Relaxed surfaces of Bi2In3S7 (Cmc21)

Miller indices refer to the conventional cell with roughly a = 24.5 Å, b = 7.0 Å, c = 7.2 Å. A slab's termination, or an adsorbate's site, needn't be the most stable one. Unless it was free, the lattice is the bulk crystal's, which may come from another functional.

A (100) slab with OH added as an adsorbate (Bi8HIn12OS28), relaxed in RPBE with the first 28 atoms held:
50
Lattice="10.1253 0 0 0.247 10.1223 0 0 0 24.8763" pbc="T T F"
In 9.123 5.846 4.75
S 1.607 5.108 5.718
S 7.729 3.289 5.966
S 6.339 9.84 6.011
S 2.749 8.826 6.059
S 5.909 6.128 6.5
S 9.258 8.46 6.551
In 3.449 6.51 6.737
In 8.276 0.973 6.793
S 0.679 1.298 6.988
In 4.036 0.568 7.092
S 3.914 3.031 7.105
Bi 7.097 8.014 7.944
Bi 1.495 3.755 7.98
Bi 6.582 3.895 8.207
Bi 1.3 9.086 8.315
S 8.685 5.59 8.915
S 2.565 6.257 9.139
S 7.383 1.257 9.198
S 3.745 9.925 9.419
In 8.952 1.004 11.169
In 3.164 1.617 11.17
S 0.837 2.579 11.169
S 4.878 3.472 11.168
In 4.088 5.849 11.168
In 8.323 6.585 11.17
S 5.976 7.48 11.167
S 9.935 8.696 11.17
S 7.334 1.335 13.141
S 8.778 5.021 13.095
S 2.524 6.304 13.116
S 3.568 0.318 13.298
Bi 6.279 3.942 14.023
Bi 1.546 9.271 14.04
Bi 1.434 3.761 14.145
Bi 6.391 8.845 14.206
S 8.892 8.557 15.177
S 3.816 3.419 15.4
S 0.676 1.396 15.452
S 5.951 6.425 15.481
In 8.261 1.217 15.573
In 8.79 5.979 15.585
In 3.364 6.314 15.618
S 7.587 3.573 16.291
S 1.026 5.227 16.33
S 2.72 8.729 16.322
S 6.039 0.061 16.492
In 3.68 1.054 16.541
O 3.156 1.595 18.433
H 2.705 0.857 18.876
